Relaxed structures from a DFT study of an O vacancy near the interface of amorphous HfO2 on amorphous In3GaZn2O8

They can include metastable forms and reference structures, such as a clean host or a free molecule. Learned potentials proposed many of the starting structures, and made any amorphous part.

A reaction's end (Ga10H2Hf40In30O159Zn20), relaxed in HSE06:
261
Lattice="11 0 0 0 11 0 0 0 26.6804" pbc="T T T"
In 1.703 9.254 0.244
O 4.322 5.808 0.322
O 5.026 0.057 0.521
O 3.462 8.305 0.71
Ga 0.817 4.089 0.75
O 10.495 5.41 0.92
In 9.634 1.834 0.957
Zn 5.052 1.909 1.1
O 0.396 7.802 1.108
O 7.026 5.325 1.418
Zn 6.887 7.408 1.407
O 7.411 9.693 1.454
O 8.84 7.371 1.552
In 9.577 9.417 1.785
In 1.897 0.965 1.878
O 0.579 2.597 1.904
In 4.842 9.534 1.937
O 0.66 10.248 1.859
O 1.927 5.079 1.963
In 3.648 6.547 2.11
Zn 7.192 0.443 2.272
O 3.539 2.181 2.414
Zn 5.919 4.147 2.41
In 8.882 5.29 2.358
Ga 0.716 6.472 2.39
O 9.202 0.433 2.492
O 6.429 2.304 2.522
O 5.373 7.644 2.75
O 9.153 3.229 2.792
O 3.086 10.434 2.875
O 2.094 7.389 3.248
Zn 3.008 3.838 3.274
O 4.601 5.048 3.428
O 5.746 10.727 3.526
In 1.478 9.286 3.625
O 10.477 5.998 3.653
Zn 4.181 0.859 3.813
O 10.212 9.116 3.872
Zn 7.736 2.455 3.996
In 10.976 3.372 4.014
O 0.589 1.307 4.324
O 7.885 5.636 4.259
In 9.889 0.125 4.536
In 5.77 6.579 4.655
In 9.221 7.401 4.689
O 1.825 4.019 4.753
O 7.267 8.117 4.862
O 7.962 0.687 4.984
In 6.597 9.95 5.302
O 3.41 1.35 5.46
O 3.805 6.9 5.589
O 7.051 3.11 5.722
O 9.787 3.699 5.663
O 1.796 9.373 5.659
Ga 8.083 4.671 5.886
In 1.472 1.092 6.233
In 2.582 5.273 6.225
O 4.683 9.733 6.238
O 6.329 5.559 6.382
Ga 3.301 8.484 6.363
O 10.601 10.988 6.542
O 9.921 7.881 6.573
Ga 4.204 0.425 6.838
Zn 5.499 3.628 6.883
In 7.555 1.411 7.002
Zn 0.335 9.139 6.976
O 7.31 10.345 7.237
O 5.496 1.567 7.412
O 3.832 4.287 7.493
O 8.818 5.298 7.498
O 1.004 5.489 7.504
In 10.562 3.946 7.685
O 2.697 0.268 7.862
O 0.806 2.203 7.924
Ga 9.207 7.013 7.987
O 2.706 8.119 8.047
O 9.034 2.287 8.087
Zn 6.392 6.076 8.218
In 10.264 0.568 8.566
O 6.325 4.103 8.821
O 7.598 7.54 8.785
O 0.395 9.711 8.89
Zn 1.558 6.692 8.978
In 6.938 9.581 9.104
Zn 2.109 1.899 9.348
Zn 5.337 1.22 9.415
O 10.472 7.042 9.38
In 2.575 9.745 9.415
In 4.325 4.441 9.554
O 7.203 1.262 9.731
O 8.926 10.055 9.72
O 4.881 10.27 9.68
In 7.999 3.356 9.768
O 10.023 4.204 9.796
O 3.953 2.419 9.868
O 5.292 6.475 9.861
O 2.699 5.565 10.24
Ga 10.295 8.832 10.225
O 10.347 1.134 10.537
O 1.887 8.024 10.603
O 2.308 0.358 10.704
Ga 9.799 5.849 10.811
In 7.017 7.045 11.124
O 1.624 2.885 11.176
O 8.006 5.239 11.186
In 3.802 7.205 11.161
O 6.638 9.087 11.205
In 8.413 0.578 11.261
O 9.147 7.634 11.373
In 10.596 2.954 11.621
Ga 5.143 10.102 11.655
Zn 0.724 0.286 11.784
O 8.497 2.697 11.776
In 3.502 1.869 11.901
O 10.947 9.487 11.909
O 4.058 3.991 12.108
In 2.054 4.725 12.074
O 3.664 9.108 12.143
O 5.378 0.888 12.245
O 10.885 5.128 12.162
O 5.406 6.691 12.573
In 1.538 8.312 12.713
H 7.923 10.921 12.797
Zn 8.029 4.196 12.942
O 10.863 1.389 13.155
O 2.645 6.503 13.181
Ga 4.976 5.03 13.272
In 9.364 8.544 13.257
O 2.678 0.925 13.573
O 6.372 3.991 13.84
O 10.96 7.315 13.763
O 5.485 9.907 13.812
O 1.291 3.84 13.929
O 7.76 7.402 13.908
Zn 5.965 8.018 13.999
Hf 6.258 0.657 14.248
Zn 3.472 10.233 14.239
O 9.226 4.525 14.422
Hf 0.053 5.45 14.38
H 9.418 9.81 14.431
Zn 9.879 0.552 14.736
Hf 1.241 1.927 14.69
O 2.242 8.717 14.7
O 4.328 5.276 15.009
O 8.037 0.656 15.167
O 5.067 1.983 15.176
Hf 3.153 6.967 15.349
O 0.626 10.97 15.451
O 10.483 2.396 15.649
Zn 8.273 6.636 15.56
O 4.916 7.979 15.654
Hf 5.766 3.935 15.835
O 1.544 5.834 15.856
O 10.037 5.925 16.219
O 2.464 2.311 16.27
O 3.239 10.637 16.25
O 5.965 10.892 16.259
O 7.446 2.84 16.409
Hf 9.289 3.801 16.427
O 6.875 5.499 16.411
Hf 1.471 9.702 16.684
Hf 4.305 1.184 16.924
O 7.655 7.989 16.979
Hf 7.745 0.927 17.228
Hf 5.815 8.973 17.176
O 2.533 7.807 17.286
O 10.831 8.294 17.349
O 4.597 3.453 17.403
O 0.151 4.114 17.596
Hf 0.644 6.402 17.627
O 9.446 10.723 17.564
Hf 2.044 3.332 17.908
O 9.25 2.108 18.191
O 8.64 4.685 18.18
Hf 9.057 8.841 18.274
O 5.969 1.322 18.36
Hf 7.087 6.049 18.357
O 5.346 7.457 18.436
O 4.499 9.954 18.517
O 7.228 10.039 18.514
O 1.325 10.687 18.462
O 3.369 1.901 18.712
O 2.175 5.2 18.724
O 0.912 2.152 19.116
Hf 10.492 0.597 19.164
Hf 10.04 3.703 19.416
O 5.991 4.851 19.35
Hf 3.635 8.18 19.397
Hf 5.244 3.034 19.471
O 10.688 5.904 19.491
O 8.372 7.24 19.461
O 1.515 7.756 19.761
O 10.034 9.546 19.922
Hf 5.91 10.738 20.022
Hf 2.493 0.701 20.108
O 6.824 2.491 20.543
Hf 1.526 5.812 20.625
O 3.636 6.593 20.65
O 4.522 1.064 20.745
O 9.827 1.961 20.655
O 8.701 4.54 20.708
O 2.717 9.743 20.747
O 5.068 9.069 20.903
O 0.625 0.22 20.978
O 0.468 4.019 21.026
Hf 9.299 6.376 21.114
O 4.28 3.721 21.157
Hf 0.698 9.111 21.169
O 7.324 10.673 21.385
O 2.29 1.951 21.729
O 0.094 7.012 21.87
Hf 7.493 3.538 22.014
Hf 0.298 2.172 22.053
O 8.038 7.63 22.085
Hf 4.38 5.524 22.233
O 6.396 5.245 22.393
O 2.249 5.667 22.525
Hf 3.893 9.171 22.59
Hf 4.15 2.179 22.655
Hf 8.199 9.544 22.656
O 1.95 8.594 22.812
O 10.213 9.433 22.77
O 4.198 0.064 23.123
O 8.845 5.371 23.062
O 6.191 2.397 23.269
O 8.904 2.63 23.265
O 4.779 7.404 23.268
O 4.029 4.08 23.642
O 0.588 0.702 23.702
O 0.418 3.274 23.802
Hf 7.261 6.608 23.793
Hf 1.339 6.897 23.809
O 8.61 10.926 24.243
O 7.274 8.664 24.257
Hf 9.717 4.238 24.541
O 3.205 1.855 24.563
Hf 7.538 1.721 24.662
Hf 10.51 10.275 24.669
O 3.734 9.231 24.844
O 6.135 0.218 24.936
O 10.928 5.937 24.899
O 5.754 5.841 25.001
O 2.799 6.336 25.036
Hf 1.157 1.933 25.235
O 0.579 8.532 25.225
Hf 4.122 0.145 25.258
O 8.027 3.533 25.458
O 8.415 6.266 25.47
Hf 3.834 4.369 25.607
Hf 4.48 7.422 25.582
Hf 7.296 9.915 26.061
O 10.835 0.603 26.169
O 10.581 3.148 26.2
O 9.295 9.172 26.206
O 2.149 3.533 26.276
Zn 6.758 4.713 26.291
O 5.256 3.234 26.42
Hf 10.018 7.133 26.357
O 2.362 0.309 26.483
O 6.031 8.338 26.549
O 7.949 0.991 26.624

A reaction's end (Ga10Hf40In30O159Zn20), relaxed in HSE06:
259
Lattice="11 0 0 0 11 0 0 0 26.6804" pbc="T T T"
O 4.328 5.79 0.323
In 1.714 9.249 0.262
O 5.054 0.023 0.522
O 3.473 8.293 0.718
Ga 0.827 4.076 0.757
O 10.507 5.398 0.913
In 9.642 1.818 0.957
Zn 5.085 1.879 1.107
O 0.402 7.79 1.112
O 7.034 5.307 1.428
Zn 6.899 7.396 1.425
O 7.432 9.68 1.475
O 8.852 7.357 1.557
In 9.614 9.396 1.796
In 1.913 0.944 1.928
O 0.606 2.584 1.91
O 0.703 10.217 1.897
O 1.939 5.066 1.967
In 4.854 9.521 1.96
In 3.665 6.528 2.113
Zn 7.226 0.403 2.347
O 3.573 2.151 2.435
Zn 5.945 4.126 2.443
In 8.9 5.277 2.355
Ga 0.733 6.463 2.397
O 9.247 0.41 2.484
O 6.463 2.282 2.511
O 9.19 3.216 2.774
O 5.382 7.628 2.762
O 3.115 10.413 2.922
Zn 3.029 3.818 3.268
O 2.117 7.366 3.256
O 4.614 5.035 3.44
O 5.764 10.7 3.56
O 10.493 5.983 3.655
In 1.531 9.257 3.694
Zn 4.205 0.842 3.859
O 10.254 9.095 3.885
Zn 7.786 2.453 3.968
In 0.012 3.343 4.017
O 7.899 5.616 4.248
O 0.665 1.276 4.325
In 9.948 0.11 4.535
In 5.772 6.562 4.674
In 9.237 7.385 4.691
O 1.857 3.992 4.754
O 8.007 0.666 4.921
O 7.277 8.086 4.867
In 6.622 9.919 5.332
O 3.469 1.324 5.521
O 7.074 3.088 5.68
O 9.802 3.645 5.657
O 3.832 6.887 5.658
O 1.848 9.285 5.74
Ga 8.102 4.65 5.866
In 2.62 5.233 6.232
In 1.521 1.098 6.277
O 4.729 9.711 6.307
O 6.335 5.504 6.376
O 10.64 0.006 6.547
Ga 3.36 8.452 6.503
O 9.906 7.91 6.566
Ga 4.267 0.408 6.918
In 7.64 1.406 6.917
Zn 5.535 3.577 6.896
Zn 0.329 9.149 6.984
O 7.43 10.351 7.206
O 5.593 1.551 7.431
O 8.84 5.31 7.448
O 3.861 4.237 7.502
O 1.035 5.463 7.491
In 10.564 3.938 7.692
O 2.751 0.276 7.919
O 0.839 2.22 7.937
Ga 9.164 7.039 7.967
O 9.051 2.258 8.099
Zn 6.423 6.017 8.206
O 2.876 8.074 8.236
In 10.271 0.513 8.608
O 6.379 4.023 8.84
O 7.555 7.545 8.769
O 0.55 9.724 8.862
Zn 1.521 6.666 8.97
In 7.09 9.693 9.133
Zn 2.16 1.894 9.341
O 10.447 6.97 9.298
Zn 5.478 1.286 9.445
In 2.661 9.752 9.523
In 4.351 4.429 9.551
O 5.022 10.349 9.607
O 9.115 9.946 9.675
In 8.022 3.213 9.81
O 10.006 4.184 9.807
O 5.303 6.389 9.847
O 7.333 1.073 9.855
O 4.023 2.42 9.89
O 2.704 5.579 10.241
Ga 10.563 8.741 10.221
O 10.389 1.145 10.55
O 2.359 0.421 10.735
O 1.477 7.931 10.663
Ga 9.786 5.858 10.79
In 7.027 7.048 11.016
In 3.771 7.17 11.085
O 1.647 2.929 11.184
O 8 5.237 11.203
O 6.687 9.085 11.235
O 9.19 7.625 11.32
In 8.561 0.398 11.479
In 10.601 2.981 11.581
O 3.607 9.124 11.615
Ga 5.175 10.124 11.555
Zn 0.779 0.359 11.812
O 8.509 2.639 11.831
In 3.538 1.913 11.911
O 10.967 9.603 11.981
O 4.04 4.039 12.134
In 2.031 4.756 12.098
O 5.425 0.899 12.248
O 10.884 5.195 12.166
O 5.402 6.749 12.558
In 1.371 8.265 12.759
Zn 8.027 4.178 12.918
In 9.139 8.89 12.996
O 10.874 1.484 13.156
O 2.595 6.551 13.2
Ga 4.974 5.093 13.269
O 2.642 1.023 13.585
O 5.226 9.923 13.729
O 6.36 4.039 13.816
O 10.698 7.491 13.82
O 1.238 3.934 13.97
Zn 5.891 8.09 13.962
O 7.76 7.812 14.061
Hf 6.182 0.601 14.248
Zn 3.342 10.357 14.326
O 9.186 4.614 14.41
Hf 10.969 5.599 14.356
Zn 9.82 0.725 14.693
Hf 1.202 2.044 14.684
O 2.233 8.76 14.656
O 4.324 5.316 15.018
O 8.013 0.477 15.127
O 5.053 1.982 15.137
Hf 3.128 7.005 15.348
O 0.503 10.958 15.397
Zn 8.295 6.767 15.531
O 10.417 2.434 15.649
O 4.891 8.008 15.654
Hf 5.782 3.949 15.796
O 1.474 5.932 15.827
O 9.989 5.972 16.243
O 5.887 10.871 16.231
O 2.433 2.372 16.274
O 7.454 2.788 16.318
O 3.13 10.714 16.294
Hf 9.234 3.874 16.407
O 6.951 5.473 16.365
Hf 1.37 9.744 16.679
Hf 4.287 1.229 16.921
O 7.612 7.963 17.043
Hf 7.738 0.912 17.218
Hf 5.783 8.966 17.19
O 2.485 7.851 17.275
O 4.647 3.421 17.371
O 10.784 8.313 17.371
O 0.104 4.125 17.584
Hf 0.617 6.434 17.635
O 9.426 10.71 17.578
Hf 1.977 3.341 17.928
O 9.189 2.083 18.219
O 8.598 4.663 18.19
O 5.958 1.317 18.343
Hf 7.074 6.056 18.333
Hf 9.018 8.839 18.311
O 5.295 7.44 18.422
O 4.476 9.949 18.518
O 7.202 10.05 18.503
O 1.262 10.704 18.462
O 3.338 1.927 18.713
O 2.149 5.212 18.709
O 0.857 2.157 19.12
Hf 10.443 0.591 19.193
O 5.961 4.861 19.323
Hf 10.006 3.692 19.418
Hf 3.597 8.182 19.391
Hf 5.237 3.042 19.462
O 10.659 5.899 19.493
O 8.34 7.221 19.478
O 1.48 7.754 19.751
O 9.992 9.543 19.955
Hf 5.885 10.736 20.026
Hf 2.465 0.705 20.106
O 6.802 2.491 20.543
Hf 1.501 5.811 20.631
O 3.605 6.595 20.65
O 4.496 1.058 20.735
O 9.798 1.963 20.68
O 8.68 4.529 20.712
O 2.689 9.745 20.738
O 5.044 9.064 20.896
O 0.601 0.218 20.987
O 0.45 4.018 21.023
O 4.268 3.719 21.15
Hf 9.283 6.362 21.126
Hf 0.679 9.107 21.182
O 7.302 10.654 21.384
O 2.273 1.949 21.727
O 0.084 7.005 21.871
Hf 7.481 3.527 22.024
Hf 0.28 2.172 22.07
O 8.033 7.624 22.097
Hf 4.369 5.52 22.227
O 6.387 5.237 22.394
O 2.236 5.658 22.526
Hf 3.885 9.163 22.594
Hf 4.14 2.172 22.653
Hf 8.191 9.539 22.667
O 1.943 8.588 22.81
O 10.207 9.421 22.782
O 4.192 0.056 23.122
O 8.837 5.357 23.066
O 6.183 2.385 23.269
O 8.9 2.625 23.274
O 4.774 7.395 23.266
O 4.024 4.074 23.636
O 0.581 0.697 23.711
O 0.415 3.268 23.812
Hf 7.258 6.6 23.803
Hf 1.343 6.89 23.821
O 8.612 10.922 24.243
O 7.27 8.657 24.267
O 3.204 1.845 24.561
Hf 9.713 4.231 24.554
Hf 7.535 1.711 24.67
Hf 10.507 10.263 24.682
O 3.74 9.222 24.847
O 6.135 0.208 24.936
O 10.928 5.93 24.898
O 5.754 5.828 25.005
O 2.803 6.331 25.039
Hf 1.162 1.919 25.248
O 0.586 8.524 25.235
Hf 4.126 0.136 25.264
O 8.023 3.525 25.467
O 8.419 6.253 25.473
Hf 3.842 4.353 25.606
Hf 4.485 7.414 25.594
Hf 7.292 9.913 26.086
O 10.852 0.579 26.185
O 10.584 3.13 26.207
O 9.295 9.162 26.212
O 2.151 3.53 26.27
Zn 6.751 4.697 26.305
O 5.255 3.204 26.413
Hf 10.023 7.124 26.361
O 2.381 0.306 26.505
O 7.959 0.977 26.617
O 6.043 8.318 26.564
